Relaxed crystal structures

Li3CrH2O2 (Cmmm), relaxed in r2SCAN:
{"group": "Cmmm", "cell": {"a": 5.75, "b": 7.812, "c": 2.848}, "sites": [["Li", "2a", 0, 0, 0], ["Li", "4f", 0.25, 0.25, 0.5], ["Cr", "2b", 0.5, 0, 0], ["O", "4h", 0.2603, 0, 0.5], ["H", "4i", 0, 0.2717, 0]]}

Li2CrHO2 (Immm), relaxed in r2SCAN:
{"group": "Immm", "cell": {"a": 2.869, "b": 3.691, "c": 9.284}, "sites": [["Cr", "2a", 0, 0, 0], ["H", "2d", 0.5, 0, 0.5], ["O", "4j", 0.5, 0, 0.146], ["Li", "4i", 0, 0, 0.2977]]}

LiCrH2O (Imm2), relaxed in r2SCAN:
{"group": "Imm2", "cell": {"a": 2.848, "b": 3.761, "c": 8.724}, "sites": [["Cr", "2a", 0, 0, 0], ["O", "2b", 0, 0.5, 0.0234], ["H", "2b", 0, 0.5, 0.629], ["H", "2b", 0, 0.5, 0.3692], ["Li", "2a", 0, 0, 0.6606]]}

Li2CrHO2 (Imm2), relaxed in r2SCAN:
{"group": "Imm2", "cell": {"a": 2.847, "b": 3.921, "c": 8.797}, "sites": [["Cr", "2a", 0, 0, 0], ["O", "2b", 0, 0.5, -0.012], ["O", "2b", 0, 0.5, 0.6518], ["H", "2b", 0, 0.5, 0.3632], ["Li", "2a", 0, 0, 0.6346], ["Li", "2a", 0, 0, 0.3256]]}

Li3CrH2O2 (I4/mmm), relaxed in r2SCAN:
{"group": "I4/mmm", "cell": {"a": 3.97, "c": 7.89}, "sites": [["Cr", "2a", 0, 0, 0], ["Li", "2b", 0, 0, 0.5], ["Li", "4d", 0, 0.5, 0.25], ["O", "4c", 0, 0.5, 0], ["H", "4e", 0, 0, 0.2246]]}

Li4CrH4O (I4/m), relaxed in r2SCAN:
{"group": "I4/m", "cell": {"a": 6.285, "c": 3.979}, "sites": [["Cr", "2a", 0, 0, 0], ["O", "2b", 0, 0, 0.5], ["H", "8h", 0.2754, 0.0769, 0], ["Li", "8h", 0.2166, 0.4014, 0]]}

Li3CrH4O (Cm), relaxed in r2SCAN:
{"group": "Cm", "cell": {"a": 8.897, "b": 3.904, "c": 6.449, "beta": 136.24}, "sites": [["Cr", "2a", 0, 0, 0], ["O", "2a", 0.4811, 0, -0.025], ["H", "2a", 0.0928, 0, 0.8338], ["H", "2a", 0.9257, 0, 0.1874], ["H", "2a", 0.2681, 0, 0.3449], ["H", "2a", 0.7058, 0, 0.649], ["Li", "2a", 0.4119, 0, 0.1955], ["Li", "2a", 0.5773, 0, 0.7954], ["Li", "2a", 0.1974, 0, 0.5988]]}

Li3CrH3O (Immm), relaxed in r2SCAN:
{"group": "Immm", "cell": {"a": 3.987, "b": 3.854, "c": 8.341}, "sites": [["Cr", "2a", 0, 0, 0], ["O", "2b", 0, 0.5, 0.5], ["H", "2d", 0.5, 0, 0.5], ["Li", "2c", 0.5, 0.5, 0], ["H", "4i", 0, 0, 0.2161], ["Li", "4j", 0.5, 0, 0.23]]}

Li3CrH2O2 (I4/mmm), relaxed in PBE0:
{"group": "I4/mmm", "cell": {"a": 3.965, "c": 7.892}, "sites": [["Cr", "2a", 0, 0, 0], ["Li", "2b", 0, 0, 0.5], ["Li", "4d", 0, 0.5, 0.25], ["O", "4c", 0, 0.5, 0], ["H", "4e", 0, 0, 0.2246]]}

Li3CrH2O2 (Cmmm), relaxed in PBE0:
{"group": "Cmmm", "cell": {"a": 5.741, "b": 7.805, "c": 2.851}, "sites": [["Li", "2a", 0, 0, 0], ["Li", "4f", 0.25, 0.25, 0.5], ["Cr", "2b", 0.5, 0, 0], ["O", "4h", 0.2617, 0, 0.5], ["H", "4i", 0, 0.2713, 0]]}
